Relaxed structures from a DFT study of these cases:
- MoCl5 adsorbed on a full inhibitor layer of bis(dimethylamino)dimethylsilane (bound by SiMe2(NMe2)2 + H* → SiC4H12N* + C2H7N; 3.1 per nm²) on amorphous Ta2O5 with 4.7 OH per nm²
- the reaction MoCl5 → MoCl4* + Cl* at a full inhibitor layer of bis(dimethylamino)dimethylsilane (bound by SiMe2(NMe2)2 + H* → SiC4H12N* + C2H7N; 3.1 per nm²) on amorphous Ta2O5 with 4.7 OH per nm²
- the reaction O-H* + MoCl5 → O-MoCl4* + HCl at a full inhibitor layer of bis(dimethylamino)dimethylsilane (bound by SiMe2(NMe2)2 + H* → SiC4H12N* + C2H7N; 3.1 per nm²) on amorphous Ta2O5 with 4.7 OH per nm²
- the reaction O-[C4H12NSi]* + MoCl5 → O-MoCl4* + [C4H12NSi]Cl at a full inhibitor layer of bis(dimethylamino)dimethylsilane (bound by SiMe2(NMe2)2 + H* → SiC4H12N* + C2H7N; 3.1 per nm²) on amorphous Ta2O5 with 4.7 OH per nm²
- MoCl5 adsorbed on a full inhibitor layer of bis(dimethylamino)dimethylsilane (bound by SiMe2(NMe2)2 + H* → SiC4H12N* + C2H7N; 3.1 per nm²), less one molecule per cell, on amorphous Ta2O5 with 4.7 OH per nm²
- the reaction O-H* + MoCl5 → O-MoCl4* + HCl at a full inhibitor layer of bis(dimethylamino)dimethylsilane (bound by SiMe2(NMe2)2 + H* → SiC4H12N* + C2H7N; 3.1 per nm²), less one molecule per cell, on amorphous Ta2O5 with 4.7 OH per nm²
- the reaction O-[C4H12NSi]* + MoCl5 → O-MoCl4* + [C4H12NSi]Cl at a full inhibitor layer of bis(dimethylamino)dimethylsilane (bound by SiMe2(NMe2)2 + H* → SiC4H12N* + C2H7N; 3.1 per nm²), less one molecule per cell, on amorphous Ta2O5 with 4.7 OH per nm²

They can include metastable forms and reference structures, such as a clean host or a free molecule. Learned potentials proposed many of the starting structures, and made any amorphous part.

A slab (C12Cl4H44MoN3O66Si3Ta24, net moment 1 μB), relaxed in r2SCAN+rVV10 with the first 49 atoms held:
157
Lattice="11.1278 0 0 -0.443 11.4116 0 0 0 32.5" pbc="T T F"
H 3.724 9.519 6
H 2.882 7.387 6.176
O 2.842 9.295 6.318
O 2.924 6.495 6.567
H 0.595 9.244 6.573
H 1.854 0.684 7.546
O 0.745 9.534 7.479
H 6.773 5.905 7.679
O 9.882 7.999 7.74
O 7.698 6.181 7.752
O 4.599 10.291 7.785
O 2.536 0.328 8.125
O 4.84 5.154 8.054
Ta 2.679 9.712 8.248
Ta 3.183 6.081 8.387
O 7.596 0.341 8.471
O 9.711 10.951 8.577
H 5.228 4.593 8.747
O 1.61 5.16 8.701
O 10.525 2.332 8.774
O 10.202 5.142 8.752
Ta 9.133 6.652 8.841
O 3.209 7.957 8.753
Ta 5.841 0.005 9.033
O 1.934 2.64 8.963
Ta 10.502 9.309 9.037
O 4.866 1.625 9.154
Ta 9.224 1.087 9.33
Ta 0.371 3.85 9.551
O 7.918 2.576 9.663
O 1.227 9.525 9.707
Ta 3.028 1.444 9.814
O 8.508 8.423 9.819
O 3.427 10.754 9.916
O -0.254 7.551 10.129
O 3.652 5.793 10.381
O 8.093 5.995 10.474
O 5.946 4.169 10.618
O 5.814 10.594 10.649
Ta 7.89 4.029 10.814
O 9.86 3.814 10.904
O 9.649 0.663 11.041
O 5.704 8.032 10.97
O 10.435 9.963 11.014
O 1.763 1.004 11.234
O 3.557 2.826 11.165
O 1.224 3.877 11.188
Ta 7.494 7.897 11.373
O 2.809 8.551 11.393
Ta 0.814 8.468 11.534
Ta 4.336 4.614 11.552
Ta 4.386 9.503 11.618
Ta 0.236 0.014 12.213
O 1.28 6.751 12.391
O 7.741 9.414 12.427
O 3.803 11.22 12.489
O -0.054 2.034 12.568
O 8.004 3.499 12.567
Ta 1.935 2.73 12.73
O 1.02 10.006 12.698
O 10.296 8.087 12.783
O 5.384 5.54 12.867
Ta 10.029 3.605 12.975
O 2.931 4.626 12.975
O 9.933 5.447 12.978
O 7.704 6.828 13.004
O 4.798 8.957 13.354
O 1.636 0.878 13.75
O 3.526 2.338 13.748
O 9.738 11.092 13.699
O 0.776 3.942 13.829
Ta 1.749 5.909 13.963
Ta 3.51 0.381 14.057
Ta 9.64 7 14.113
Ta 8.195 10.176 14.14
O 6.764 11.363 14.163
Ta 6.51 5.926 14.328
O 2.945 7.201 14.495
O 9.322 3.169 14.712
O 0.158 6.562 14.946
O 8.579 8.457 14.903
O 2.936 10.101 14.97
O 6.345 4.159 15.069
O 8.326 5.688 15.205
Ta 4.138 8.626 15.248
O 4.931 0.828 15.329
O 5.559 7.104 15.318
H -0.088 9.597 15.65
H 3.158 4.13 15.665
O 2.535 4.855 15.809
Ta 7.996 3.707 15.92
H -0.037 1.221 16.004
O 5.526 9.759 15.965
Ta 6.535 0.185 16.051
O 8.132 10.8 16.159
O 7.437 1.997 16.322
H 2.728 5.281 16.711
C 10.7 9.532 16.688
H 4.642 2.796 16.842
H 10.317 8.528 16.876
H 2.584 0.471 16.976
C 10.751 1.076 17.035
O 3.417 8.216 16.984
H 0.902 6.908 17.217
Si 9.469 10.849 17.16
H 10.095 1.901 17.289
H 0.463 9.68 17.306
O 9.383 3.956 17.462
H 2.782 10.382 17.632
H 0.497 1.129 17.685
H 0.639 5.222 17.666
H 3.172 2.93 17.816
C 3.013 0.011 17.869
O 5.909 0.331 17.877
C 4.241 2.711 17.857
Cl 6.829 4.905 17.955
C 1.051 6.175 18.01
H 7.482 9.124 18.026
N 2.49 6.024 18.298
Si 4.508 0.968 18.445
H 4.733 3.454 18.477
Si 3.279 7.599 18.484
H 2.239 0.036 18.642
H 5.708 7.121 18.55
N 8.838 10.563 18.74
H 0.49 6.49 18.9
C 7.99 9.409 18.949
Mo 8.85 4.094 19.149
C 4.963 7.501 19.247
H 1.235 8.886 19.187
H 2.182 4.184 19.268
H 8.56 8.541 19.31
C 2.656 5.147 19.462
H 5.243 8.529 19.494
C 2.202 8.624 19.616
H 10.558 0.482 19.735
H 3.712 4.981 19.671
H 7.227 9.627 19.703
H 2.703 9.548 19.91
C 9.457 11.051 19.948
Cl 7.564 2.515 20.103
Cl 10.781 3.288 20.121
N 4.623 0.918 20.18
H 5.011 6.917 20.168
Cl 8.972 6.063 20.252
H 5.868 11.122 20.263
H 2.921 2.131 20.363
H 2.174 5.562 20.359
H 2.014 8.05 20.53
H 10.043 10.267 20.454
H 8.696 11.401 20.658
C 5.501 0.041 20.911
C 3.555 1.482 20.972
H 4.531 10.566 21.299
H 2.913 0.702 21.41
H 5.939 0.56 21.773
H 3.954 2.082 21.798

A slab (C12Cl5H45MoN3O66Si3Ta24, net moment 1 μB), relaxed in r2SCAN+rVV10 with the first 49 atoms held:
159
Lattice="11.1278 0 0 -0.443 11.4116 0 0 0 30" pbc="T T F"
H 3.724 9.519 6
H 2.882 7.387 6.176
O 2.842 9.295 6.318
O 2.924 6.495 6.567
H 0.595 9.244 6.573
H 1.854 0.684 7.546
O 0.745 9.534 7.479
H 6.773 5.905 7.679
O 9.882 7.999 7.74
O 7.698 6.181 7.752
O 4.599 10.291 7.785
O 2.536 0.328 8.125
O 4.84 5.154 8.054
Ta 2.679 9.712 8.248
Ta 3.183 6.081 8.387
O 7.596 0.341 8.471
O 9.711 10.951 8.577
H 5.228 4.593 8.747
O 1.61 5.16 8.701
O 10.525 2.332 8.774
O 10.202 5.142 8.752
Ta 9.133 6.652 8.841
O 3.209 7.957 8.753
Ta 5.841 0.005 9.033
O 1.934 2.64 8.963
Ta 10.502 9.309 9.037
O 4.866 1.625 9.154
Ta 9.224 1.087 9.33
Ta 0.371 3.85 9.551
O 7.918 2.576 9.663
O 1.227 9.525 9.707
Ta 3.028 1.444 9.814
O 8.508 8.423 9.819
O 3.427 10.754 9.916
O -0.254 7.551 10.129
O 3.652 5.793 10.381
O 8.093 5.995 10.474
O 5.946 4.169 10.618
O 5.814 10.594 10.649
Ta 7.89 4.029 10.814
O 9.86 3.814 10.904
O 9.649 0.663 11.041
O 5.704 8.032 10.97
O 10.435 9.963 11.014
O 1.763 1.004 11.234
O 3.557 2.826 11.165
O 1.224 3.877 11.188
Ta 7.494 7.897 11.373
O 2.809 8.551 11.393
Ta 4.326 4.606 11.554
Ta 0.8 8.432 11.555
Ta 4.374 9.506 11.609
Ta -0.208 11.408 12.211
O 7.714 9.419 12.438
O 1.279 6.798 12.458
O 3.784 11.187 12.526
O -0.041 2.02 12.558
O 8.001 3.523 12.577
Ta 1.942 2.732 12.722
O 10.224 8.091 12.726
O 1.004 9.993 12.717
O 5.384 5.472 12.905
Ta 10.044 3.597 12.965
O 2.916 4.625 12.965
O 9.965 5.441 12.986
O 7.688 6.818 12.991
O 4.8 8.958 13.366
O 3.571 2.299 13.672
O 9.719 11.087 13.698
O 1.635 0.874 13.788
O 0.771 3.918 13.822
Ta 3.487 0.389 14.082
Ta 1.789 5.891 14.063
Ta 9.656 7.003 14.097
Ta 8.187 10.155 14.146
O 6.726 11.321 14.204
Ta 6.532 5.911 14.323
O 3.049 7.125 14.563
O 9.369 3.15 14.703
O 0.158 6.686 14.935
O 8.597 8.46 14.915
O 2.945 10.088 15.016
O 6.376 4.207 15.236
O 8.355 5.659 15.159
Ta 4.19 8.65 15.232
O 5.666 7.165 15.289
O 4.849 0.856 15.46
H -0.006 9.664 15.638
O 2.109 4.938 15.827
Ta 8.069 3.719 15.936
Ta 6.502 0.242 16.045
H 10.83 1.485 16.037
H 1.489 4.216 15.974
O 5.514 9.796 16.026
O 7.513 1.956 16.139
O 8.176 10.797 16.179
C -0.331 9.571 16.679
H 10.442 8.555 16.849
H 5.059 5.9 17.048
O 3.541 8.144 17.011
C 10.806 1.109 17.064
H 4.469 4.235 17.138
H 2.658 5.527 17.14
Si 9.536 10.873 17.087
H 0.557 9.745 17.292
H 0.712 1.018 17.41
Cl 10.11 4.418 17.363
H 3.216 0.721 17.592
H 10.296 1.836 17.693
C 4.571 5.17 17.689
O 6.248 0.382 17.982
O 7.427 3.775 17.978
N 3.219 5.671 18.048
H 3.016 10.435 17.954
H 7.259 9.561 18.126
H 7.236 2.858 18.241
Cl 7.926 6.669 18.189
C 3.441 0.02 18.401
Si 3.285 7.468 18.441
H 0.812 7.519 18.548
H 5.163 5.029 18.59
H 2.546 3.781 18.686
N 8.986 10.543 18.754
H 4.831 2.966 18.867
C 7.888 9.671 19.005
H 2.626 0.078 19.128
Si 5.081 0.517 19.129
C 2.569 4.806 19.058
H 1.549 5.144 19.229
H 5.605 7.241 19.227
C 1.635 7.89 19.164
H 1.534 8.976 19.23
H 8.267 8.665 19.276
Mo 8.555 4.755 19.36
H 11.062 0.106 19.621
C 4.69 7.694 19.61
C 5.015 2.284 19.693
H 4.896 8.761 19.741
H 7.28 10.01 19.847
C 9.858 10.782 19.876
H 3.134 4.832 19.991
Cl 9.039 2.553 20.121
H 5.941 2.588 20.185
H 1.519 7.483 20.17
H 10.345 9.844 20.182
H 4.21 2.413 20.423
Cl 10.343 5.635 20.477
N 4.992 10.972 20.54
H 4.484 7.267 20.595
H 3.12 10.02 20.709
H 9.286 11.155 20.731
H 7.291 0.525 20.81
Cl 6.942 5.084 20.938
C 3.898 10.448 21.341
C 6.503 0.054 21.4
H 4.263 9.652 22
H 6.501 10.641 21.974
H 3.438 11.218 21.981
H 6.143 0.803 22.121

A slab (C12Cl5H45MoN3O66Si3Ta24, net moment 1 μB), relaxed in r2SCAN+rVV10 with the first 49 atoms held:
159
Lattice="11.1278 0 0 -0.443 11.4116 0 0 0 30" pbc="T T F"
H 3.724 9.519 6
H 2.882 7.387 6.176
O 2.842 9.295 6.318
O 2.924 6.495 6.567
H 0.595 9.244 6.573
H 1.854 0.684 7.546
O 0.745 9.534 7.479
H 6.773 5.905 7.679
O 9.882 7.999 7.74
O 7.698 6.181 7.752
O 4.599 10.291 7.785
O 2.536 0.328 8.125
O 4.84 5.154 8.054
Ta 2.679 9.712 8.248
Ta 3.183 6.081 8.387
O 7.596 0.341 8.471
O 9.711 10.951 8.577
H 5.228 4.593 8.747
O 1.61 5.16 8.701
O 10.525 2.332 8.774
O 10.202 5.142 8.752
Ta 9.133 6.652 8.841
O 3.209 7.957 8.753
Ta 5.841 0.005 9.033
O 1.934 2.64 8.963
Ta 10.502 9.309 9.037
O 4.866 1.625 9.154
Ta 9.224 1.087 9.33
Ta 0.371 3.85 9.551
O 7.918 2.576 9.663
O 1.227 9.525 9.707
Ta 3.028 1.444 9.814
O 8.508 8.423 9.819
O 3.427 10.754 9.916
O -0.254 7.551 10.129
O 3.652 5.793 10.381
O 8.093 5.995 10.474
O 5.946 4.169 10.618
O 5.814 10.594 10.649
Ta 7.89 4.029 10.814
O 9.86 3.814 10.904
O 9.649 0.663 11.041
O 5.704 8.032 10.97
O 10.435 9.963 11.014
O 1.763 1.004 11.234
O 3.557 2.826 11.165
O 1.224 3.877 11.188
Ta 7.494 7.897 11.373
O 2.809 8.551 11.393
Ta 4.334 4.614 11.547
Ta 0.815 8.457 11.537
Ta 4.378 9.51 11.624
Ta 0.23 0.01 12.212
O 1.3 6.75 12.39
O -0.054 2.034 12.548
O 7.739 9.404 12.459
O 3.789 11.215 12.529
O 8.005 3.529 12.592
Ta 1.935 2.723 12.714
O 1.017 10.006 12.696
O 10.305 8.08 12.771
O 2.929 4.612 12.942
O 9.976 5.446 12.95
O 5.382 5.529 12.868
Ta 10.044 3.603 12.989
O 7.717 6.838 12.995
O 4.763 8.953 13.356
O 9.718 11.104 13.694
O 1.613 0.872 13.755
O 3.513 2.329 13.762
O 0.79 3.928 13.819
Ta 1.763 5.888 13.965
Ta 3.465 0.371 14.09
Ta 9.661 6.982 14.101
Ta 8.204 10.164 14.165
O 6.737 11.321 14.183
Ta 6.498 5.947 14.322
O 2.951 7.172 14.512
O 9.428 3.18 14.759
O 0.17 6.546 14.95
O 8.677 8.468 14.941
O 2.877 10.091 15.007
O 8.329 5.672 15.122
O 6.258 4.284 15.243
O 5.611 7.187 15.284
Ta 4.112 8.638 15.256
H 3.136 3.965 15.367
O 4.804 0.832 15.464
O 2.636 4.744 15.655
Ta 7.984 3.699 15.861
Ta 6.476 0.213 16.026
O 5.468 9.771 15.954
H 0.001 11.282 16.032
O 7.369 1.966 16.133
H -0.079 9.518 16.077
O 8.092 10.766 16.184
H 3.077 5.141 16.534
C -0.212 10.422 16.675
O 3.483 8.115 16.995
H 7.153 8.603 17.118
H 0.705 6.428 17.261
Si 9.208 10.621 17.386
H 5.452 6.363 17.543
H 0.542 10.414 17.468
O 8.347 4.221 17.594
H 5.37 4.6 17.609
H 8.143 7.274 17.775
H 3.444 1.217 17.858
H 10.119 1.54 17.933
N 3.535 5.576 17.946
O 6.305 0.185 17.951
H 0.586 8.037 17.957
C 7.718 8.267 17.983
C 4.999 5.52 18.065
C 1.029 7.049 18.098
Si 2.869 7.201 18.192
H 8.994 4.145 18.332
N 8.76 9.202 18.326
H 3.312 3.541 18.426
C 9.623 0.722 18.465
H 2.877 10.979 18.458
H 1.839 4.504 18.62
C 3.595 0.588 18.74
H 8.603 1.036 18.687
C 2.92 4.51 18.751
H 7.035 8.144 18.838
H 5.984 3.035 19.003
H 0.631 6.618 19.02
H 5.315 5.533 19.115
Si 5.39 0.633 19.226
H 10.158 0.581 19.406
H 2.912 0.939 19.517
H 9.879 7.839 19.455
C 9.479 8.855 19.528
Cl 10.445 4.001 19.749
H 10.304 9.545 19.711
C 5.969 2.303 19.813
H 3.144 4.62 19.82
C 3.426 7.892 19.824
H 4.5 8.089 19.829
H 7.164 10.509 19.872
H 2.923 8.842 20.022
H 6.988 2.231 20.203
H 8.808 8.868 20.398
N 5.213 10.886 20.505
H 5.336 2.694 20.614
Cl 7.766 5.696 20.572
H 3.191 7.216 20.651
C 6.528 10.344 20.741
H 6.479 9.26 20.925
H 3.363 11.223 21.432
H 6.998 10.797 21.627
C 4.357 10.845 21.669
Mo 9.503 4.929 21.793
Cl 0.254 6.171 21.977
H 4.253 9.816 22.031
H 5.21 0.032 22.495
Cl 9.334 2.826 22.572
Cl 8.628 5.842 23.726

A slab (C12Cl5H45MoN3O66Si3Ta24, net moment 1 μB), relaxed in r2SCAN+rVV10 with the first 49 atoms held:
159
Lattice="11.1278 0 0 -0.443 11.4116 0 0 0 30" pbc="T T F"
H 3.724 9.519 6
H 2.882 7.387 6.176
O 2.842 9.295 6.318
O 2.924 6.495 6.567
H 0.595 9.244 6.573
H 1.854 0.684 7.546
O 0.745 9.534 7.479
H 6.773 5.905 7.679
O 9.882 7.999 7.74
O 7.698 6.181 7.752
O 4.599 10.291 7.785
O 2.536 0.328 8.125
O 4.84 5.154 8.054
Ta 2.679 9.712 8.248
Ta 3.183 6.081 8.387
O 7.596 0.341 8.471
O 9.711 10.951 8.577
H 5.228 4.593 8.747
O 1.61 5.16 8.701
O 10.525 2.332 8.774
O 10.202 5.142 8.752
Ta 9.133 6.652 8.841
O 3.209 7.957 8.753
Ta 5.841 0.005 9.033
O 1.934 2.64 8.963
Ta 10.502 9.309 9.037
O 4.866 1.625 9.154
Ta 9.224 1.087 9.33
Ta 0.371 3.85 9.551
O 7.918 2.576 9.663
O 1.227 9.525 9.707
Ta 3.028 1.444 9.814
O 8.508 8.423 9.819
O 3.427 10.754 9.916
O -0.254 7.551 10.129
O 3.652 5.793 10.381
O 8.093 5.995 10.474
O 5.946 4.169 10.618
O 5.814 10.594 10.649
Ta 7.89 4.029 10.814
O 9.86 3.814 10.904
O 9.649 0.663 11.041
O 5.704 8.032 10.97
O 10.435 9.963 11.014
O 1.763 1.004 11.234
O 3.557 2.826 11.165
O 1.224 3.877 11.188
Ta 7.494 7.897 11.373
O 2.809 8.551 11.393
Ta 4.327 4.604 11.554
Ta 0.799 8.439 11.552
Ta 4.373 9.503 11.619
Ta 0.223 0.008 12.207
O 1.285 6.803 12.45
O 7.721 9.425 12.425
O -0.06 2.032 12.546
O 3.754 11.17 12.529
O 8 3.532 12.589
Ta 1.927 2.734 12.716
O 10.223 8.1 12.713
O 1.002 10.004 12.717
O 5.385 5.453 12.922
O 9.989 5.452 12.949
Ta 10.032 3.604 12.992
O 2.921 4.617 12.966
O 7.687 6.826 12.983
O 4.789 8.962 13.386
O 3.54 2.262 13.659
O 9.694 11.1 13.685
O 1.578 0.871 13.796
O 0.772 3.921 13.814
Ta 1.796 5.894 14.05
Ta 3.418 0.35 14.076
Ta 9.666 6.993 14.077
Ta 8.185 10.138 14.135
O 6.661 11.244 14.152
Ta 6.525 5.93 14.334
O 3.058 7.114 14.567
O 9.427 3.215 14.759
O 0.166 6.702 14.921
O 8.615 8.462 14.915
O 2.911 10.058 15.036
O 8.369 5.647 15.095
O 5.706 7.233 15.276
Ta 4.192 8.645 15.257
O 6.343 4.319 15.374
O 4.763 0.849 15.451
H -0.002 9.991 15.515
O 7.426 2.008 15.835
O 2.066 4.916 15.808
Ta 6.467 0.296 15.938
H 1.423 4.207 15.917
Ta 8.063 3.752 15.971
O 5.433 9.86 16.103
O 8.123 10.816 16.145
H 10.736 1.572 16.297
C -0.274 9.789 16.556
H 10.644 8.725 16.656
H 4.893 5.643 17.047
O 3.609 8.007 17.023
H 2.52 5.427 17.138
Si 9.447 10.873 17.103
H 4.237 4.014 17.215
H 0.612 10.021 17.154
C 10.504 1.19 17.297
Cl 10.179 4.711 17.331
C 4.385 4.964 17.727
H 9.773 1.85 17.761
O 6.421 0.666 17.9
H 0.288 1.243 17.898
H 7.24 9.266 17.934
O 7.743 3.418 17.969
Cl 7.497 6.357 17.974
H 2.895 11.321 18.014
N 3.062 5.548 18.071
H 7.326 2.562 18.173
H 0.735 7.446 18.315
H 3.87 9.891 18.253
Si 3.194 7.34 18.422
H 4.986 4.833 18.625
H 2.149 3.751 18.686
N 8.927 10.226 18.687
C 3.532 10.803 18.739
H 4.003 2.502 18.87
C 7.742 9.473 18.879
C 1.509 7.845 18.976
H 1.436 8.932 18.953
Si 5.38 0.517 19.145
C 2.332 4.75 19.083
Mo 8.658 4.814 19.305
H 1.371 5.211 19.301
H 5.438 7.054 19.421
H 7.956 8.545 19.424
H 7.007 10.043 19.522
H 2.918 10.56 19.608
H 10.677 10.901 19.624
C 4.662 2.143 19.66
C 4.489 7.488 19.74
H 10.338 9.154 19.791
C 9.893 10.156 19.762
H 8.148 0.822 19.913
H 5.399 2.917 19.873
H 2.925 4.669 19.994
H 1.286 7.51 19.991
H 4.675 8.535 19.98
Cl 9.939 3.081 20.21
Cl 9.76 6.491 20.479
N 5.904 11.323 20.494
H 4.053 2.006 20.559
H 4.179 6.985 20.66
H 9.406 10.327 20.724
C 7.524 0.711 20.802
Cl 6.987 4.651 20.906
H 7.267 1.72 21.154
H 4.364 10.228 21.415
H 8.114 0.226 21.583
C 5.262 10.785 21.68
H 5.942 10.108 22.205
H 5.421 0.171 22.381

A slab (C12Cl5H45MoN3O66Si3Ta24, net moment 1 μB), relaxed in r2SCAN+rVV10 with the first 49 atoms held:
159
Lattice="11.1278 0 0 -0.443 11.4116 0 0 0 30" pbc="T T F"
H 3.724 9.519 6
H 2.882 7.387 6.176
O 2.842 9.295 6.318
O 2.924 6.495 6.567
H 0.595 9.244 6.573
H 1.854 0.684 7.546
O 0.745 9.534 7.479
H 6.773 5.905 7.679
O 9.882 7.999 7.74
O 7.698 6.181 7.752
O 4.599 10.291 7.785
O 2.536 0.328 8.125
O 4.84 5.154 8.054
Ta 2.679 9.712 8.248
Ta 3.183 6.081 8.387
O 7.596 0.341 8.471
O 9.711 10.951 8.577
H 5.228 4.593 8.747
O 1.61 5.16 8.701
O 10.525 2.332 8.774
O 10.202 5.142 8.752
Ta 9.133 6.652 8.841
O 3.209 7.957 8.753
Ta 5.841 0.005 9.033
O 1.934 2.64 8.963
Ta 10.502 9.309 9.037
O 4.866 1.625 9.154
Ta 9.224 1.087 9.33
Ta 0.371 3.85 9.551
O 7.918 2.576 9.663
O 1.227 9.525 9.707
Ta 3.028 1.444 9.814
O 8.508 8.423 9.819
O 3.427 10.754 9.916
O -0.254 7.551 10.129
O 3.652 5.793 10.381
O 8.093 5.995 10.474
O 5.946 4.169 10.618
O 5.814 10.594 10.649
Ta 7.89 4.029 10.814
O 9.86 3.814 10.904
O 9.649 0.663 11.041
O 5.704 8.032 10.97
O 10.435 9.963 11.014
O 1.763 1.004 11.234
O 3.557 2.826 11.165
O 1.224 3.877 11.188
Ta 7.494 7.897 11.373
O 2.809 8.551 11.393
Ta 0.813 8.429 11.55
Ta 4.328 4.614 11.55
Ta 4.371 9.512 11.626
Ta -0.204 11.41 12.204
O 1.303 6.763 12.417
O 7.729 9.416 12.449
O -0.055 2.028 12.546
O 3.782 11.207 12.54
O 8.005 3.522 12.59
Ta 1.927 2.732 12.708
O 1.015 9.997 12.702
O 10.276 8.088 12.759
O 2.91 4.627 12.918
O 5.371 5.529 12.883
O 9.953 5.451 12.946
Ta 10.047 3.603 12.98
O 7.7 6.847 13.001
O 4.758 8.959 13.379
O 3.515 2.333 13.744
O 9.72 11.099 13.688
O 1.611 0.873 13.769
O 0.772 3.931 13.802
Ta 1.786 5.884 14.036
Ta 3.46 0.388 14.097
Ta 9.654 6.984 14.09
Ta 8.203 10.166 14.149
O 6.723 11.328 14.175
Ta 6.482 5.96 14.333
O 2.907 7.252 14.565
O 9.437 3.197 14.76
O 8.666 8.484 14.94
O 0.151 6.552 14.954
O 8.326 5.694 15.129
O 2.887 10.115 15.05
H 2.923 3.937 15.344
O 6.267 4.318 15.282
O 5.605 7.201 15.307
Ta 4.123 8.664 15.263
O 4.791 0.864 15.48
O 2.601 4.817 15.578
Ta 8.014 3.738 15.87
H 0.04 11.011 15.901
Ta 6.48 0.257 15.994
O 5.466 9.813 15.988
O 7.364 2.013 16.105
O 8.122 10.834 16.151
H -0.195 9.307 16.279
C -0.23 10.313 16.701
H 3.192 5.261 16.895
H 0.726 6.682 17.1
O 3.572 8.098 17.074
Si 9.23 10.817 17.349
H 7.028 8.929 17.36
H 10.356 1.726 17.53
H 5.423 6.178 17.53
H 0.54 10.392 17.473
O 8.436 4.228 17.598
H 5.248 4.415 17.593
H 8.286 7.706 17.643
O 6.481 0.237 17.93
N 3.465 5.486 17.921
C 4.936 5.354 18.05
C 1.036 7.113 18.054
H 0.646 8.131 18.088
C 7.735 8.548 18.092
C 9.825 1.038 18.196
Si 2.867 7.206 18.212
H 8.852 1.474 18.416
H 3.144 3.467 18.423
H 9.008 4.169 18.398
H 1.699 4.493 18.543
N 8.661 9.577 18.509
C 2.771 4.448 18.724
H 0.586 6.545 18.871
H 7.213 8.149 18.965
H 10.399 0.985 19.123
H 5.213 5.361 19.103
H 5.967 2.987 19.286
H 3.797 0.912 19.407
H 10.092 8.307 19.356
H 3.732 10.608 19.361
Si 6.216 0.573 19.489
C 9.512 9.202 19.609
C 4.439 0.14 19.842
H 7.609 2.646 19.795
H 2.967 4.598 19.785
C 6.571 2.338 19.923
C 3.421 7.592 19.936
H 10.201 10.007 19.868
Cl 10.238 4.001 20.054
H 4.499 7.477 20.065
H 5.669 9.257 20.141
H 3.153 8.611 20.22
Cl 7.575 5.893 20.337
H 8.921 8.938 20.493
N 6.816 10.961 20.503
H 2.924 6.926 20.646
H 4.206 0.074 20.906
C 6.289 9.685 20.926
H 8.665 1.021 21.041
H 6.295 2.545 20.961
H 7.09 8.982 21.181
C 8.21 0.116 21.438
Cl 0.164 6.694 21.623
H 8.55 10.797 21.666
Mo 9.326 5.552 21.751
H 5.672 9.784 21.832
H 7.727 0.365 22.394
Cl 9.141 3.834 23.189
Cl 8.454 7.155 23.22
